Relaxed structures from a DFT study of Sc on Pt's site at the intrinsic stacking fault on (111) in Pt (Fm-3m)

They can include metastable forms and reference structures, such as a clean host or a free molecule. Learned potentials proposed many of the starting structures, and made any amorphous part.

A guest at one site (Pt131Sc), relaxed in r2SCAN:
132
Lattice="8.3613 -4.8274 0 0 9.6548 0 0 0 25.1164" pbc="T T T"
Pt 5.576 -3.219 2.232
Pt 1.394 -0.802 2.244
Pt 4.179 -0.803 2.237
Pt 6.969 -0.805 2.232
Pt 0.002 1.608 2.244
Pt 2.785 1.608 2.244
Pt 5.573 1.608 2.232
Pt 1.394 4.021 2.237
Pt 4.179 4.022 2.232
Pt 6.97 4.024 2.237
Pt 0 6.438 2.232
Pt 2.787 6.438 2.232
Pt 6.971 -4.02 4.518
Pt 5.564 -1.603 4.499
Pt 8.36 -1.613 4.518
Pt 1.394 0.805 4.539
Pt 4.177 0.807 4.518
Pt 6.968 0.805 4.506
Pt 2.788 3.214 4.518
Pt 5.584 3.224 4.499
Pt 1.394 5.621 4.499
Pt 4.181 5.632 4.506
Pt 0.004 8.047 4.518
Pt 2.783 8.047 4.518
Pt 4.18 -2.413 6.782
Pt 6.959 -2.409 6.773
Pt 0.002 0.001 6.818
Pt 2.785 0.001 6.818
Pt 5.573 0 6.782
Pt 1.394 2.412 6.818
Pt 4.189 2.419 6.773
Pt 6.968 2.414 6.782
Pt 0 4.827 6.782
Pt 2.787 4.827 6.782
Pt 5.575 4.827 6.782
Pt 1.394 7.231 6.773
Pt 6.982 -0.811 9.049
Pt 5.562 1.6 9.049
Pt 8.36 1.624 9.049
Pt 4.167 4.017 9.049
Pt 5.587 6.427 9.049
Pt 2.789 6.452 9.049
Pt 1.394 -0.791 9.101
Pt 4.191 -0.811 9.061
Pt 0.011 1.603 9.101
Pt 2.776 1.603 9.101
Pt 1.394 4.035 9.061
Pt 6.957 4.017 9.061
Pt 5.578 -1.611 11.346
Pt 6.968 0.805 11.337
Pt 5.57 3.216 11.346
Pt 1.394 5.636 11.346
Pt 4.181 5.632 11.337
Pt 6.977 -4.025 11.36
Pt 2.785 -1.6 11.36
Sc 1.394 0.805 11.411
Pt 4.172 0.802 11.36
Pt 0.007 3.212 11.36
Pt 2.78 3.212 11.36
Pt 0.002 8.055 11.36
Pt 8.337 -3.204 13.673
Pt 4.173 -0.8 13.681
Pt 6.96 -0.797 13.678
Pt 2.811 1.623 13.673
Pt 5.584 1.612 13.678
Pt 8.359 1.599 13.678
Pt 1.394 4.015 13.681
Pt 4.188 4.03 13.678
Pt 6.975 4.027 13.681
Pt 2.79 6.426 13.678
Pt 5.564 6.439 13.678
Pt 1.394 8.822 13.673
Pt 2.793 -1.606 15.988
Pt 5.58 -1.612 15.98
Pt 1.394 0.805 15.966
Pt 4.181 0.798 15.988
Pt 6.968 0.805 15.986
Pt 0.005 3.222 15.988
Pt 2.782 3.222 15.988
Pt 5.568 3.215 15.98
Pt 8.355 3.221 15.988
Pt 1.394 5.639 15.98
Pt 4.181 5.632 15.986
Pt 6.967 5.625 15.988
Pt 4.186 -2.415 18.255
Pt 6.971 -2.416 18.25
Pt 0.001 0 18.251
Pt 2.787 0 18.251
Pt 5.578 -0.004 18.255
Pt 1.394 2.413 18.251
Pt 4.177 2.412 18.25
Pt 6.962 2.413 18.255
Pt 0.002 4.833 18.255
Pt 2.785 4.833 18.255
Pt 5.571 4.823 18.255
Pt 1.394 7.245 18.25
Pt 5.577 -3.22 20.524
Pt 1.394 -0.803 20.525
Pt 4.182 -0.805 20.526
Pt 6.97 -0.806 20.524
Pt 0.001 1.609 20.525
Pt 2.786 1.609 20.525
Pt 5.572 1.608 20.524
Pt 1.394 4.024 20.526
Pt 4.178 4.021 20.524
Pt 6.967 4.022 20.526
Pt 0 6.439 20.524
Pt 2.787 6.439 20.524
Pt 6.969 -4.024 22.802
Pt 2.787 -1.608 22.802
Pt 5.575 -1.61 22.8
Pt 1.394 0.805 22.807
Pt 4.18 0.804 22.802
Pt 6.968 0.805 22.799
Pt 0.001 3.218 22.802
Pt 2.786 3.218 22.802
Pt 5.573 3.218 22.8
Pt 1.394 5.633 22.8
Pt 4.181 5.632 22.799
Pt 0 8.047 22.802
Pt 4.181 -2.414 25.074
Pt 6.969 -2.414 25.077
Pt 0 0 25.083
Pt 2.787 0 25.083
Pt 5.574 0 25.074
Pt 1.394 2.414 25.083
Pt 4.18 2.413 25.077
Pt 6.967 2.414 25.074
Pt 0 4.828 25.074
Pt 2.787 4.828 25.074
Pt 5.574 4.827 25.074
Pt 1.394 7.242 25.077

A guest at one site (Pt131Sc), relaxed in r2SCAN:
132
Lattice="8.3613 -4.8274 0 0 9.6548 0 0 0 25.1164" pbc="T T T"
Pt 5.574 -3.218 2.231
Pt 1.397 -0.804 2.239
Pt 4.177 -0.804 2.239
Pt 6.958 -0.799 2.222
Pt 0.002 1.612 2.239
Pt 5.572 1.612 2.239
Pt 1.392 4.019 2.239
Pt 4.182 4.019 2.239
Pt 6.977 4.028 2.222
Pt 0 6.437 2.231
Pt 2.787 6.426 2.222
Pt 2.787 1.609 2.258
Pt 6.968 -4.022 4.51
Pt 5.574 -1.609 4.51
Pt 8.349 -1.602 4.499
Pt 1.394 0.805 4.538
Pt 4.18 0.805 4.538
Pt 6.967 0.805 4.51
Pt 2.787 3.218 4.538
Pt 5.586 3.225 4.499
Pt 1.393 5.631 4.51
Pt 4.181 5.631 4.51
Pt 0.001 8.046 4.51
Pt 2.787 8.032 4.499
Pt 4.183 -2.395 6.786
Pt 6.983 -2.425 6.786
Pt 2.787 0.016 6.82
Pt 5.587 -0.007 6.791
Pt 1.407 2.406 6.82
Pt 4.167 2.406 6.82
Pt 6.952 2.402 6.786
Pt 0.018 4.82 6.786
Pt 2.787 4.842 6.791
Pt 5.557 4.82 6.786
Pt 8.349 4.82 6.791
Pt 1.391 7.26 6.786
Pt 5.574 -3.218 9.041
Pt 6.977 -0.81 9.047
Pt 6.958 4.017 9.047
Pt 0 6.437 9.041
Pt 2.787 6.448 9.047
Pt 1.397 -0.788 9.059
Pt 4.178 -0.788 9.059
Pt 0.015 1.604 9.059
Sc 2.787 1.609 9.122
Pt 5.559 1.604 9.059
Pt 1.406 4.012 9.059
Pt 4.168 4.012 9.059
Pt 5.577 -1.614 11.344
Pt 6.974 0.805 11.344
Pt 8.359 3.213 11.344
Pt 1.39 5.637 11.344
Pt 4.184 5.637 11.344
Pt 6.962 5.632 11.344
Pt 2.787 -1.604 11.355
Pt 1.372 0.792 11.36
Pt 4.202 0.792 11.36
Pt 0.004 3.216 11.355
Pt 2.787 3.243 11.36
Pt 5.57 3.216 11.355
Pt 5.574 -3.218 13.681
Pt 8.356 -3.209 13.694
Pt 4.176 -0.814 13.694
Pt 6.957 -0.798 13.679
Pt 2.787 1.609 13.675
Pt 5.58 1.618 13.694
Pt 1.383 4.023 13.694
Pt 4.191 4.023 13.694
Pt 6.978 4.029 13.679
Pt 0 6.437 13.681
Pt 2.787 6.424 13.679
Pt 1.399 8.841 13.694
Pt 6.97 -4.021 15.984
Pt 5.572 -1.608 15.984
Pt 8.356 -1.606 15.991
Pt 1.396 0.806 15.984
Pt 4.178 0.806 15.984
Pt 6.966 0.806 15.984
Pt 2.787 3.215 15.984
Pt 5.579 3.221 15.991
Pt 1.393 5.629 15.984
Pt 4.181 5.629 15.984
Pt 0.003 8.047 15.984
Pt 2.787 8.04 15.991
Pt 4.181 -2.414 18.251
Pt 6.967 -2.413 18.251
Pt 0.001 0 18.253
Pt 2.787 0.001 18.253
Pt 5.574 0 18.253
Pt 1.394 2.413 18.253
Pt 4.18 2.413 18.253
Pt 6.968 2.414 18.251
Pt -0.001 4.828 18.251
Pt 2.787 4.827 18.253
Pt 5.575 4.828 18.251
Pt 1.394 7.24 18.251
Pt 5.574 -3.218 20.519
Pt 1.393 -0.803 20.525
Pt 4.181 -0.803 20.525
Pt 6.969 -0.805 20.522
Pt 0.001 1.608 20.525
Pt 2.787 1.609 20.529
Pt 5.573 1.608 20.525
Pt 1.395 4.023 20.525
Pt 4.179 4.023 20.525
Pt 6.966 4.022 20.522
Pt 0 6.437 20.519
Pt 2.787 6.438 20.522
Pt 2.787 -1.608 22.799
Pt 5.575 -1.609 22.797
Pt 1.393 0.804 22.807
Pt 4.181 0.804 22.807
Pt 6.968 0.804 22.797
Pt 0.001 3.218 22.799
Pt 2.787 3.219 22.807
Pt 5.573 3.218 22.799
Pt 8.36 3.218 22.797
Pt 1.394 5.633 22.797
Pt 4.18 5.633 22.797
Pt 6.967 5.631 22.797
Pt 4.181 -2.412 25.071
Pt 6.969 -2.415 25.071
Pt 0.001 0 25.076
Pt 2.787 0.001 25.083
Pt 5.573 0 25.076
Pt 1.395 2.413 25.083
Pt 4.179 2.413 25.083
Pt 6.967 2.412 25.071
Pt 0.002 4.827 25.071
Pt 2.787 4.826 25.076
Pt 5.573 4.827 25.071
Pt 1.393 7.243 25.071

A guest at one site (Pt131Sc), relaxed in r2SCAN:
132
Lattice="8.3613 -4.8274 0 0 9.6548 0 0 0 25.1164" pbc="T T T"
Pt 5.557 -3.208 2.22
Pt 4.179 -0.802 2.235
Pt 6.966 -0.807 2.235
Pt 2.804 1.619 2.22
Pt 5.577 1.609 2.235
Pt 1.395 4.02 2.235
Pt 4.182 4.026 2.235
Pt 0 6.417 2.22
Pt 2.784 6.436 2.235
Pt 1.393 -0.805 2.252
Pt 0 1.609 2.252
Pt 6.968 4.023 2.252
Pt 6.975 -4.027 4.529
Pt 2.797 -1.615 4.518
Pt 5.586 -1.614 4.518
Pt 1.386 0.8 4.529
Pt 4.171 0.796 4.518
Pt 6.966 0.817 4.518
Pt 0 3.229 4.518
Pt 2.775 3.214 4.518
Pt 5.565 3.213 4.518
Pt 1.396 5.645 4.518
Pt 4.191 5.624 4.518
Pt 0 8.054 4.529
Pt 4.18 -2.414 6.789
Pt 6.976 -2.428 6.789
Sc 0 0 6.793
Pt 2.77 0 6.789
Pt 5.574 0 6.789
Pt 1.385 2.399 6.789
Pt 4.181 2.414 6.789
Pt 6.976 2.428 6.789
Pt 0 4.827 6.789
Pt 2.787 4.827 6.789
Pt 5.591 4.827 6.789
Pt 1.385 7.256 6.789
Pt 1.386 -0.8 9.044
Pt 0 1.6 9.044
Pt 6.976 4.027 9.044
Pt 5.565 -3.213 9.054
Pt 4.171 -0.796 9.054
Pt 6.966 -0.817 9.054
Pt 2.797 1.615 9.054
Pt 5.586 1.614 9.054
Pt 1.396 4.01 9.054
Pt 4.191 4.031 9.054
Pt 0 6.425 9.054
Pt 2.775 6.441 9.054
Pt 6.971 -4.025 11.339
Pt 1.39 0.803 11.339
Pt 0 8.049 11.339
Pt 2.824 -1.63 11.375
Pt 5.593 -1.611 11.359
Pt 4.17 0.789 11.359
Pt 6.96 0.822 11.359
Pt 2.768 3.216 11.359
Pt 5.537 3.197 11.375
Pt 0 3.261 11.375
Pt 1.401 5.649 11.359
Pt 4.192 5.617 11.359
Pt 5.574 -3.218 13.684
Pt 1.392 -0.804 13.676
Pt 4.181 -0.803 13.697
Pt 6.966 -0.805 13.697
Pt 0 1.607 13.676
Pt 2.787 1.609 13.684
Pt 5.575 1.608 13.697
Pt 1.395 4.023 13.697
Pt 4.18 4.024 13.697
Pt 6.969 4.024 13.676
Pt 0 6.437 13.684
Pt 2.786 6.436 13.697
Pt 6.968 -4.023 15.981
Pt 2.782 -1.606 15.987
Pt 5.571 -1.61 15.989
Pt 1.394 0.805 15.981
Pt 4.182 0.808 15.989
Pt 6.97 0.802 15.989
Pt 0 3.212 15.987
Pt 2.79 3.218 15.989
Pt 5.58 3.221 15.987
Pt 1.392 5.629 15.989
Pt 4.179 5.635 15.989
Pt 0 8.046 15.981
Pt 4.18 -2.413 18.252
Pt 6.968 -2.415 18.252
Pt 0 0 18.25
Pt 2.786 0 18.252
Pt 5.574 0 18.252
Pt 1.393 2.412 18.252
Pt 4.181 2.414 18.252
Pt 6.969 2.415 18.252
Pt 0 4.827 18.252
Pt 2.787 4.827 18.252
Pt 5.576 4.828 18.252
Pt 1.393 7.242 18.252
Pt 5.574 -3.218 20.522
Pt 1.393 -0.804 20.527
Pt 4.18 -0.805 20.521
Pt 6.968 -0.805 20.521
Pt 0 1.609 20.527
Pt 2.787 1.609 20.522
Pt 5.574 1.609 20.521
Pt 1.393 4.023 20.521
Pt 4.181 4.022 20.521
Pt 6.968 4.023 20.527
Pt 0 6.437 20.522
Pt 2.787 6.437 20.521
Pt 6.968 -4.023 22.803
Pt 2.786 -1.609 22.8
Pt 5.575 -1.609 22.796
Pt 1.393 0.804 22.803
Pt 4.18 0.804 22.796
Pt 6.967 0.805 22.796
Pt 0 3.217 22.8
Pt 2.786 3.218 22.796
Pt 5.575 3.219 22.8
Pt 1.394 5.633 22.796
Pt 4.181 5.631 22.796
Pt 0 8.046 22.803
Pt 4.17 -2.407 25.063
Pt 6.966 -2.417 25.077
Pt 0 0 25.09
Pt 2.785 0.004 25.077
Pt 5.574 0 25.073
Pt 1.396 2.41 25.077
Pt 4.191 2.42 25.063
Pt 6.972 2.414 25.077
Pt 0 4.815 25.063
Pt 2.787 4.827 25.073
Pt 5.576 4.831 25.077
Pt 1.389 7.241 25.077

A guest at one site (Pt131Sc), relaxed in r2SCAN:
132
Lattice="8.3613 -4.8274 0 0 9.6548 0 0 0 25.1164" pbc="T T T"
Pt 5.574 -3.218 2.239
Pt 1.401 -0.791 2.238
Pt 4.173 -0.791 2.238
Pt 6.968 -0.805 2.238
Pt 0.015 1.609 2.238
Sc 2.787 1.609 2.238
Pt 5.559 1.609 2.238
Pt 1.401 4.009 2.238
Pt 4.173 4.009 2.238
Pt 6.968 4.023 2.238
Pt 0 6.437 2.239
Pt 2.787 6.436 2.238
Pt 6.978 -4.014 4.514
Pt 5.561 -1.605 4.514
Pt 8.351 -1.603 4.514
Pt 1.401 0.809 4.501
Pt 4.173 0.809 4.501
Pt 6.957 0.814 4.514
Pt 2.787 3.21 4.501
Pt 5.585 3.224 4.514
Pt 1.391 5.618 4.514
Pt 4.183 5.618 4.514
Pt 2.787 8.034 4.514
Pt 0.013 8.05 4.514
Pt 4.182 -2.412 6.792
Pt 6.969 -2.416 6.792
Pt 2.787 0 6.775
Pt 5.589 -0.009 6.807
Pt 1.394 2.413 6.775
Pt 4.18 2.413 6.775
Pt 6.967 2.412 6.792
Pt 0.002 4.828 6.792
Pt 2.787 4.845 6.807
Pt 5.572 4.828 6.792
Pt 8.346 4.819 6.807
Pt 1.392 7.243 6.792
Pt 2.787 1.609 9.046
Pt 5.574 -3.218 9.06
Pt 1.391 -0.8 9.057
Pt 4.183 -0.8 9.057
Pt 6.979 -0.811 9.07
Pt 0.002 1.605 9.057
Pt 5.572 1.605 9.057
Pt 1.398 4.023 9.057
Pt 4.176 4.023 9.057
Pt 6.956 4.016 9.07
Pt 0 6.437 9.06
Pt 2.787 6.45 9.07
Pt 2.787 -1.608 11.357
Pt 5.575 -1.609 11.359
Pt 1.393 0.805 11.355
Pt 4.181 0.805 11.355
Pt 6.968 0.804 11.359
Pt 0.001 3.218 11.357
Pt 2.787 3.218 11.355
Pt 5.573 3.218 11.357
Pt 8.36 3.218 11.359
Pt 1.394 5.633 11.359
Pt 4.18 5.633 11.359
Pt 6.967 5.631 11.359
Pt 5.574 -3.218 13.686
Pt 1.395 -0.804 13.686
Pt 4.179 -0.804 13.686
Pt 6.966 -0.804 13.686
Pt 0.001 1.61 13.686
Pt 2.787 1.609 13.687
Pt 5.573 1.61 13.686
Pt 1.393 4.021 13.686
Pt 4.181 4.021 13.686
Pt 6.97 4.024 13.686
Pt 0 6.437 13.686
Pt 2.787 6.434 13.686
Pt 6.969 -4.022 15.982
Pt 2.787 -1.61 15.983
Pt 5.573 -1.608 15.982
Pt 1.394 0.805 15.988
Pt 4.18 0.805 15.988
Pt 6.967 0.805 15.982
Pt -0.001 3.219 15.983
Pt 2.787 3.217 15.988
Pt 5.575 3.219 15.983
Pt 1.394 5.631 15.982
Pt 4.181 5.631 15.982
Pt 0.001 8.046 15.982
Pt 4.181 -2.413 18.246
Pt 6.968 -2.415 18.246
Pt 0.001 0 18.249
Pt 5.573 0 18.249
Pt 6.967 2.413 18.246
Pt 0.001 4.828 18.246
Pt 2.787 4.826 18.249
Pt 5.573 4.828 18.246
Pt 1.393 7.242 18.246
Pt 2.787 0.001 18.253
Pt 1.394 2.413 18.253
Pt 4.18 2.413 18.253
Pt 5.574 -3.218 20.518
Pt 1.398 -0.804 20.523
Pt 4.177 -0.804 20.523
Pt 6.957 -0.799 20.509
Pt 0.002 1.612 20.523
Pt 2.787 1.609 20.536
Pt 5.572 1.612 20.523
Pt 1.392 4.019 20.523
Pt 4.182 4.019 20.523
Pt 6.978 4.029 20.509
Pt 0 6.437 20.518
Pt 2.787 6.425 20.509
Pt 6.969 -4.021 22.797
Pt 5.572 -1.609 22.797
Pt 8.346 -1.6 22.783
Pt 1.394 0.805 22.815
Pt 4.181 0.805 22.815
Pt 6.967 0.807 22.797
Pt 2.787 3.218 22.815
Pt 5.59 3.227 22.783
Pt 1.392 5.63 22.797
Pt 4.182 5.63 22.797
Pt 0.003 8.046 22.797
Pt 2.787 8.028 22.783
Pt 4.183 -2.401 25.079
Pt 6.978 -2.423 25.079
Pt 2.787 0.008 25.093
Pt 5.584 -0.006 25.08
Pt 1.401 2.41 25.093
Pt 4.174 2.41 25.093
Pt 6.958 2.405 25.079
Pt 0.013 4.823 25.079
Pt 2.787 4.839 25.08
Pt 5.561 4.823 25.079
Pt 8.351 4.822 25.08
Pt 1.391 7.254 25.079

A guest at one site (Pt131Sc), relaxed in r2SCAN:
132
Lattice="8.3613 -4.8274 0 0 9.6548 0 0 0 25.1164" pbc="T T T"
Pt 5.565 -3.213 2.237
Pt 1.387 -0.801 2.224
Pt 4.171 -0.796 2.237
Pt 6.965 -0.817 2.237
Pt 0 1.601 2.224
Pt 2.797 1.615 2.237
Pt 5.586 1.613 2.237
Pt 1.396 4.01 2.237
Pt 4.191 4.031 2.237
Pt 6.975 4.027 2.224
Pt 0 6.426 2.237
Pt 2.775 6.441 2.237
Pt 6.968 -4.023 4.503
Pt 2.802 -1.618 4.535
Pt 5.577 -1.609 4.52
Pt 1.394 0.805 4.503
Pt 4.18 0.802 4.52
Pt 6.966 0.807 4.52
Pt 0 3.236 4.535
Pt 2.785 3.218 4.52
Pt 5.559 3.21 4.535
Pt 1.395 5.634 4.52
Pt 4.182 5.63 4.52
Pt 0 8.046 4.503
Pt 4.192 -2.42 6.804
Pt 6.972 -2.414 6.79
Pt 0 0 6.777
Pt 2.785 -0.004 6.79
Pt 5.574 0 6.794
Pt 1.389 2.414 6.79
Pt 4.169 2.407 6.804
Pt 6.966 2.417 6.79
Pt 0 4.84 6.804
Pt 2.787 4.827 6.794
Pt 5.576 4.824 6.79
Pt 1.396 7.245 6.79
Pt 5.577 -3.22 9.058
Pt 1.393 -0.804 9.055
Pt 4.18 -0.804 9.06
Pt 6.968 -0.805 9.06
Pt 0 1.608 9.055
Pt 2.785 1.608 9.058
Pt 5.575 1.609 9.06
Pt 1.394 4.022 9.06
Pt 4.181 4.023 9.06
Pt 6.968 4.023 9.055
Pt 0 6.439 9.058
Pt 2.787 6.437 9.06
Pt 6.968 -4.023 11.353
Pt 2.788 -1.61 11.358
Pt 5.575 -1.609 11.356
Pt 1.393 0.804 11.353
Pt 4.18 0.804 11.356
Pt 6.967 0.805 11.356
Pt 0 3.22 11.358
Pt 2.786 3.218 11.356
Pt 5.573 3.218 11.358
Pt 1.394 5.633 11.356
Pt 4.181 5.631 11.356
Pt 0 8.046 11.353
Pt 5.573 -3.218 13.682
Pt 1.393 -0.804 13.687
Pt 4.18 -0.804 13.684
Pt 6.967 -0.805 13.684
Pt 0 1.609 13.687
Pt 2.788 1.61 13.682
Pt 5.575 1.609 13.684
Pt 1.394 4.022 13.684
Pt 4.181 4.024 13.684
Pt 6.968 4.023 13.687
Pt 0 6.435 13.682
Pt 2.786 6.437 13.684
Pt 6.968 -4.023 15.985
Pt 2.785 -1.608 15.982
Pt 5.575 -1.609 15.979
Pt 1.393 0.804 15.985
Pt 4.18 0.804 15.979
Pt 6.968 0.805 15.979
Pt 0 3.215 15.982
Pt 2.787 3.218 15.979
Pt 5.577 3.22 15.982
Pt 1.394 5.632 15.979
Pt 4.181 5.632 15.979
Pt 0 8.046 15.985
Pt 4.169 -2.407 18.236
Pt 6.966 -2.417 18.25
Pt 2.785 0.004 18.25
Pt 5.574 0 18.246
Pt 1.396 2.41 18.25
Pt 4.192 2.42 18.236
Pt 6.972 2.414 18.25
Pt 0 4.814 18.236
Pt 2.787 4.827 18.246
Pt 5.576 4.831 18.25
Pt 1.389 7.241 18.25
Pt 0 0 18.262
Pt 5.559 -3.21 20.505
Pt 1.394 -0.805 20.537
Pt 4.18 -0.802 20.52
Pt 6.966 -0.807 20.52
Pt 0 1.609 20.537
Pt 2.802 1.618 20.505
Pt 5.577 1.609 20.52
Pt 1.395 4.021 20.52
Pt 4.182 4.025 20.52
Pt 6.968 4.023 20.537
Pt 0 6.419 20.505
Pt 2.785 6.436 20.52
Pt 6.975 -4.027 22.816
Pt 2.797 -1.615 22.803
Pt 5.586 -1.613 22.803
Pt 1.387 0.801 22.816
Pt 4.171 0.796 22.803
Pt 6.965 0.817 22.803
Pt 0 3.229 22.803
Pt 2.775 3.214 22.803
Pt 5.565 3.213 22.803
Pt 1.396 5.645 22.803
Pt 4.191 5.623 22.803
Pt 0 8.054 22.816
Pt 4.181 -2.414 25.078
Pt 6.976 -2.427 25.078
Sc 0 0 25.078
Pt 2.772 0 25.078
Pt 5.574 0 25.078
Pt 1.386 2.4 25.078
Pt 4.181 2.414 25.078
Pt 6.976 2.427 25.078
Pt 0 4.827 25.078
Pt 2.787 4.827 25.078
Pt 5.59 4.827 25.078
Pt 1.386 7.255 25.078
